Relaxed structures: P63/mmc Ti2InN(0001) on P63/mmc AuSn(0001)

13 cells of Ti2InN(0001) on 7 of AuSn(0001), with [7-2-50] along [5-4-10]; the film is strained by +3.8% and +3.8% in the plane and −2.2% along its normal. The learned potential PET-MAD placed the film on the substrate, for up to three pairs of terminations. DFT then relaxed up to 6 Å on each side of the interface, with the rest of the substrate held and the rest of the film rigid, and the same atoms of each slab alone.

The interface (35 Au, 26 In, 26 N, 35 Sn and 52 Ti atoms), relaxed in r2SCAN+rVV10:
174
Lattice="-2.1671 11.2608 0 -8.6686 -7.5072 0 0 0 38.4" pbc="T T F"
Sn -8.675 -2.502 6.526
Sn -4.341 -2.502 6.526
Sn -6.508 1.251 6.526
Sn -2.174 1.251 6.526
Sn -8.675 5.005 6.526
Sn -4.341 5.005 6.526
Sn -2.174 8.759 6.526
Au -6.508 -3.753 7.712
Au -8.675 0 7.712
Au -4.34 0 7.712
Au -0.006 0 7.712
Au -6.508 3.754 7.712
Au -2.173 3.754 7.712
Au -4.34 7.508 7.712
Sn -8.671 -5.005 9.16
Sn -6.504 -1.251 9.16
Sn -2.17 -1.251 9.16
Sn -8.671 2.502 9.16
Sn -4.337 2.502 9.16
Sn -6.504 6.256 9.16
Sn -2.17 6.256 9.16
Au -6.504 -3.754 10.589
Au -8.671 -0.001 10.589
Au -4.337 -0.001 10.589
Au -0.003 -0.001 10.589
Au -6.504 3.753 10.589
Au -2.17 3.753 10.589
Au -4.337 7.507 10.589
Sn -8.669 -2.502 11.998
Sn -4.334 -2.502 11.998
Sn -6.501 1.251 11.998
Sn -2.167 1.251 11.998
Sn -8.669 5.005 11.998
Sn -4.334 5.005 11.998
Sn -2.167 8.758 11.998
Au -6.501 -3.754 13.394
Au -8.669 0 13.394
Au -4.334 0 13.394
Au 0 0 13.394
Au -6.501 3.754 13.394
Au -2.167 3.754 13.394
Au -4.334 7.507 13.394
Sn -6.454 -1.333 14.544
Sn -2.2 -1.237 14.588
Sn -4.37 2.661 14.66
Sn -8.785 2.439 14.818
Sn -6.478 6.216 14.892
Sn -8.562 -4.977 14.952
Sn -2.143 6.409 15.177
Au -6.3 -3.528 16.249
Au -8.31 -0.147 16.158
Au -5.362 0.492 16.206
Au -6.761 3.608 16.196
Au -2.227 3.822 16.163
Au -2.17 11.128 16.23
Au -4.378 7.72 16.259
Sn -2.625 1.031 16.509
Sn -4.151 -2.976 18.137
Sn -3.041 9.247 18.199
Sn -6.952 -5.127 18.279
Sn -9.43 -2.937 18.285
Sn -6.724 1.546 18.257
Sn -5.871 4.8 18.339
Au -6.775 -1.606 18.44
Au -9.09 3.251 18.458
Au -3.362 6.182 18.479
Au -3.936 -0.16 18.599
Au -9.361 0.09 18.601
Au -0.88 1.228 18.599
Au -3.596 3.004 18.558
Ti -8.654 -4.698 20.643
Ti -5.836 -3.262 20.59
Ti -2.969 -1.797 20.604
Ti -5.664 -0.114 20.643
Ti -2.802 1.346 20.634
Ti -2.654 4.544 20.636
Ti -8.107 4.802 20.613
Ti -5.306 6.303 20.605
Ti -2.278 10.888 20.639
Ti -8.478 -1.528 20.653
Ti -8.33 1.649 20.654
Ti -5.449 3.069 20.654
Ti -2.467 7.698 20.661
N -4.809 -1.733 21.645
N -7.141 6.365 21.642
N -7.788 -6.337 21.663
N -7.649 -3.173 21.671
N -1.962 -0.282 21.661
N -7.486 0.011 21.686
N -4.644 1.422 21.678
N -10.151 1.736 21.689
N -1.81 2.902 21.673
N -7.288 3.175 21.673
N -4.492 4.64 21.663
N -1.645 6.062 21.691
N -4.31 7.828 21.662
Ti -6.796 -4.804 22.71
Ti -3.982 -3.353 22.699
Ti -9.481 -3.074 22.736
Ti -6.639 -1.642 22.72
Ti -3.806 -0.194 22.72
Ti -9.313 0.105 22.738
Ti -0.967 1.261 22.722
Ti -6.472 1.544 22.733
Ti -3.641 2.986 22.723
Ti -9.129 3.287 22.721
Ti -6.304 4.732 22.717
Ti -3.494 6.17 22.721
Ti -3.315 9.353 22.725
In -8.645 -4.712 25.079
In -5.811 -3.268 25.079
In -2.977 -1.824 25.079
In -8.479 -1.536 25.079
In -5.644 -0.092 25.079
In -2.811 1.352 25.079
In -8.312 1.641 25.079
In -5.478 3.084 25.079
In -2.644 4.528 25.079
In -8.145 4.817 25.079
In -5.311 6.261 25.079
In -2.477 7.704 25.079
In -2.311 10.88 25.079
Ti -6.807 -4.812 27.409
Ti -3.973 -3.368 27.409
Ti -9.475 -3.08 27.409
Ti -6.641 -1.636 27.409
Ti -3.807 -0.192 27.409
Ti -9.308 0.097 27.409
Ti -0.973 1.252 27.409
Ti -6.474 1.54 27.409
Ti -3.64 2.984 27.409
Ti -9.141 3.273 27.409
Ti -6.307 4.717 27.409
Ti -3.473 6.16 27.409
Ti -3.307 9.336 27.409
N -7.808 -6.352 28.455
N -7.641 -3.176 28.455
N -4.807 -1.732 28.455
N -1.973 -0.289 28.455
N -7.474 0 28.455
N -4.64 1.444 28.455
N -10.142 1.733 28.455
N -1.806 2.888 28.455
N -7.308 3.176 28.455
N -4.474 4.62 28.455
N -1.64 6.064 28.455
N -7.141 6.353 28.455
N -4.307 7.796 28.455
Ti -8.638 -4.715 29.5
Ti -5.804 -3.272 29.5
Ti -2.97 -1.828 29.5
Ti -8.472 -1.539 29.5
Ti -5.638 -0.095 29.5
Ti -2.804 1.348 29.5
Ti -8.305 1.637 29.5
Ti -5.471 3.081 29.5
Ti -2.637 4.524 29.5
Ti -8.138 4.813 29.5
Ti -5.304 6.257 29.5
Ti -2.47 7.7 29.5
Ti -2.304 10.877 29.5
In -6.789 -4.808 31.918
In -3.955 -3.364 31.918
In -9.457 -3.075 31.918
In -6.623 -1.632 31.918
In -3.789 -0.188 31.918
In -9.29 0.101 31.918
In -0.955 1.256 31.918
In -6.456 1.544 31.918
In -3.622 2.988 31.918
In -9.123 3.277 31.918
In -6.289 4.721 31.918
In -3.455 6.164 31.918
In -3.289 9.34 31.918

The strained slab of P63/mmc Ti2InN(0001) alone (26 In, 26 N and 52 Ti atoms), relaxed in r2SCAN+rVV10:
104
Lattice="-2.1671 11.2608 0 -8.6686 -7.5072 0 0 0 25.6" pbc="T T F"
Ti -8.633 -4.734 7.125
Ti -5.8 -3.291 7.125
Ti -2.965 -1.846 7.125
Ti -8.465 -1.559 7.125
Ti -5.632 -0.116 7.125
Ti -2.8 1.328 7.125
Ti -8.3 1.619 7.125
Ti -5.466 3.061 7.125
Ti -2.632 4.507 7.125
Ti -8.134 4.794 7.125
Ti -5.298 6.237 7.125
Ti -2.467 7.68 7.125
Ti -2.298 10.856 7.125
N -7.8 -6.372 8.161
N -7.633 -3.196 8.162
N -4.799 -1.752 8.161
N -1.965 -0.308 8.161
N -7.467 -0.019 8.161
N -4.633 1.424 8.161
N -10.134 1.713 8.161
N -1.799 2.868 8.161
N -7.3 3.157 8.161
N -4.466 4.6 8.161
N -1.632 6.044 8.161
N -7.133 6.333 8.161
N -4.3 7.777 8.161
Ti -6.799 -4.832 9.224
Ti -3.965 -3.388 9.224
Ti -9.467 -3.099 9.224
Ti -6.633 -1.655 9.224
Ti -3.799 -0.212 9.224
Ti -9.3 0.077 9.224
Ti -0.965 1.232 9.224
Ti -6.466 1.52 9.224
Ti -3.632 2.965 9.224
Ti -9.133 3.254 9.224
Ti -6.3 4.697 9.224
Ti -3.465 6.14 9.225
Ti -3.299 9.317 9.224
In -8.634 -4.736 11.586
In -5.8 -3.292 11.586
In -2.967 -1.848 11.586
In -8.468 -1.56 11.586
In -5.634 -0.116 11.586
In -2.8 1.328 11.586
In -8.301 1.617 11.586
In -5.467 3.06 11.586
In -2.633 4.504 11.586
In -8.134 4.793 11.586
In -5.3 6.237 11.586
In -2.467 7.68 11.586
In -2.3 10.856 11.586
Ti -6.797 -4.836 13.916
Ti -3.963 -3.392 13.916
Ti -9.464 -3.104 13.916
Ti -6.63 -1.66 13.916
Ti -3.796 -0.216 13.916
Ti -9.297 0.073 13.916
Ti -0.962 1.228 13.916
Ti -6.463 1.516 13.916
Ti -3.629 2.96 13.916
Ti -9.13 3.249 13.916
Ti -6.297 4.693 13.916
Ti -3.463 6.136 13.916
Ti -3.296 9.312 13.916
N -7.797 -6.376 14.962
N -7.63 -3.2 14.962
N -4.796 -1.756 14.962
N -1.962 -0.312 14.962
N -7.464 -0.024 14.962
N -4.63 1.42 14.962
N -10.131 1.709 14.962
N -1.796 2.864 14.962
N -7.297 3.152 14.962
N -4.463 4.596 14.962
N -1.629 6.04 14.962
N -7.13 6.329 14.962
N -4.296 7.772 14.962
Ti -8.628 -4.739 16.007
Ti -5.794 -3.296 16.007
Ti -2.96 -1.852 16.007
Ti -8.461 -1.563 16.007
Ti -5.627 -0.119 16.007
Ti -2.793 1.324 16.007
Ti -8.294 1.613 16.007
Ti -5.46 3.057 16.007
Ti -2.626 4.5 16.007
Ti -8.128 4.789 16.007
Ti -5.294 6.233 16.007
Ti -2.46 7.676 16.007
Ti -2.293 10.853 16.007
In -6.779 -4.832 18.425
In -3.945 -3.388 18.425
In -9.446 -3.099 18.425
In -6.612 -1.656 18.425
In -3.778 -0.212 18.425
In -9.279 0.077 18.425
In -0.944 1.232 18.425
In -6.445 1.52 18.425
In -3.611 2.964 18.425
In -9.113 3.253 18.425
In -6.279 4.697 18.425
In -3.445 6.14 18.425
In -3.278 9.316 18.425

The interface (35 Au, 26 In, 26 N, 35 Sn and 52 Ti atoms), relaxed in r2SCAN+rVV10:
174
Lattice="-2.1671 11.2608 0 -8.6686 -7.5072 0 0 0 40.32" pbc="T T F"
Au -6.508 -3.765 7.248
Au -8.675 -0.011 7.248
Au -4.34 -0.011 7.248
Au -6.508 3.743 7.248
Au -2.173 3.743 7.248
Au -4.34 7.496 7.248
Au -2.173 11.25 7.248
Sn -8.673 -2.51 8.42
Sn -4.339 -2.51 8.42
Sn -6.506 1.244 8.42
Sn -2.172 1.244 8.42
Sn -8.673 4.998 8.42
Sn -4.339 4.998 8.42
Sn -2.172 8.751 8.42
Au -8.666 -7.504 10.058
Au -6.499 -3.75 10.058
Au -8.666 0.003 10.058
Au -4.332 0.003 10.058
Au -6.499 3.757 10.058
Au -2.165 3.757 10.058
Au -4.332 7.511 10.058
Sn -8.666 -5.003 11.416
Sn -6.499 -1.25 11.416
Sn -2.165 -1.25 11.416
Sn -8.666 2.504 11.416
Sn -4.332 2.504 11.416
Sn -6.499 6.258 11.416
Sn -2.165 6.258 11.416
Au -6.501 -3.754 12.857
Au -8.669 0 12.857
Au -4.334 0 12.857
Au 0 0 12.857
Au -6.501 3.754 12.857
Au -2.167 3.754 12.857
Au -4.334 7.507 12.857
Sn -8.669 -2.502 14.253
Sn -4.334 -2.502 14.253
Sn -6.501 1.251 14.253
Sn -2.167 1.251 14.253
Sn -8.669 5.005 14.253
Sn -4.334 5.005 14.253
Sn -2.167 8.758 14.253
Au -4.309 0.08 15.601
Au -8.621 -7.456 15.72
Au -6.522 -3.784 15.712
Au -8.739 0.056 15.672
Au -6.508 3.72 15.675
Au -2.139 3.808 15.681
Au -4.43 7.418 15.788
Sn -6.646 -1.287 16.893
Sn -8.692 -4.974 17.017
Sn -1.924 -1.389 16.955
Sn -8.643 2.498 16.965
Sn -4.293 2.631 17.007
Sn -6.618 6.146 16.984
Sn -2.186 6.264 16.96
Au -4.277 -0.633 18.19
Sn -4.783 4.508 19.426
Sn -7.882 -6.741 19.492
Sn -8.072 -0.893 19.498
Sn -2.149 2.308 19.453
Sn -1.944 8.692 19.453
Sn -5.327 -2.655 19.576
Sn -5.383 1.414 19.558
Au -8.104 -3.798 19.72
Au -1.982 -0.707 19.723
Au -7.905 2.613 19.68
Au -2.108 5.643 19.687
Au -7.389 5.794 19.675
Au -4.7 7.465 19.79
Ti -4.181 -0.668 21.712
Ti -4.008 2.525 21.844
Ti -1.194 3.965 21.828
Ti -6.695 4.195 21.816
Ti -7.156 -5.296 21.878
Ti -7.02 -2.143 21.878
Ti -9.715 -0.38 21.872
Ti -1.322 0.782 21.862
Ti -6.911 1.043 21.855
Ti -9.536 2.79 21.891
Ti -3.839 5.693 21.88
Ti -6.503 7.383 21.904
Ti -3.674 8.873 21.882
N -3.191 0.869 22.842
N -9.012 -5.187 22.9
N -6.161 -3.759 22.92
N -3.366 -2.286 22.867
N -8.862 -2.029 22.898
N -6.01 -0.587 22.858
N -8.719 1.146 22.913
N -5.854 2.575 22.879
N -3.02 4.052 22.897
N -8.517 4.321 22.902
N -5.681 5.734 22.898
N -2.851 7.23 22.916
N -2.687 10.4 22.926
Ti -8.015 -3.662 23.946
Ti -5.171 -2.191 23.936
Ti -2.38 -0.752 23.923
Ti -7.858 -0.491 23.944
Ti -5.015 0.942 23.909
Ti -2.187 2.411 23.939
Ti -7.68 2.683 23.944
Ti -4.86 4.124 23.942
Ti -8.184 -6.831 23.968
Ti -2.017 5.578 23.953
Ti -7.506 5.848 23.955
Ti -4.687 7.317 23.953
Ti -1.862 8.757 23.973
In -7.189 -5.298 26.301
In -7.022 -2.122 26.301
In -4.188 -0.678 26.301
In -9.69 -0.389 26.301
In -1.354 0.766 26.301
In -6.855 1.055 26.301
In -4.021 2.498 26.301
In -9.523 2.787 26.301
In -1.188 3.942 26.301
In -6.689 4.231 26.301
In -3.855 5.674 26.301
In -6.522 7.407 26.301
In -3.688 8.85 26.301
Ti -8.185 -6.842 28.631
Ti -8.018 -3.666 28.631
Ti -5.184 -2.222 28.631
Ti -2.35 -0.778 28.631
Ti -7.852 -0.49 28.631
Ti -5.018 0.954 28.631
Ti -2.184 2.398 28.631
Ti -7.685 2.687 28.631
Ti -4.851 4.13 28.631
Ti -2.017 5.574 28.631
Ti -7.518 5.863 28.631
Ti -4.684 7.306 28.631
Ti -1.85 8.75 28.631
N -9.019 -5.206 29.677
N -6.185 -3.762 29.677
N -3.351 -2.318 29.677
N -8.852 -2.03 29.677
N -6.018 -0.586 29.677
N -3.184 0.858 29.677
N -8.685 1.147 29.677
N -5.851 2.59 29.677
N -3.017 4.034 29.677
N -8.519 4.323 29.677
N -5.685 5.766 29.677
N -2.851 7.21 29.677
N -2.684 10.386 29.677
Ti -7.182 -5.302 30.722
Ti -7.015 -2.125 30.722
Ti -4.181 -0.682 30.722
Ti -9.683 -0.393 30.722
Ti -1.347 0.762 30.722
Ti -6.849 1.051 30.722
Ti -4.015 2.494 30.722
Ti -9.516 2.783 30.722
Ti -1.181 3.938 30.722
Ti -6.682 4.227 30.722
Ti -3.848 5.671 30.722
Ti -6.515 7.403 30.722
Ti -3.681 8.847 30.722
In -8.167 -6.838 33.14
In -8 -3.662 33.14
In -5.166 -2.218 33.14
In -2.332 -0.774 33.14
In -7.834 -0.485 33.14
In -5 0.958 33.14
In -2.166 2.402 33.14
In -7.667 2.691 33.14
In -4.833 4.134 33.14
In -1.999 5.578 33.14
In -7.5 5.867 33.14
In -4.666 7.311 33.14
In -1.832 8.754 33.14
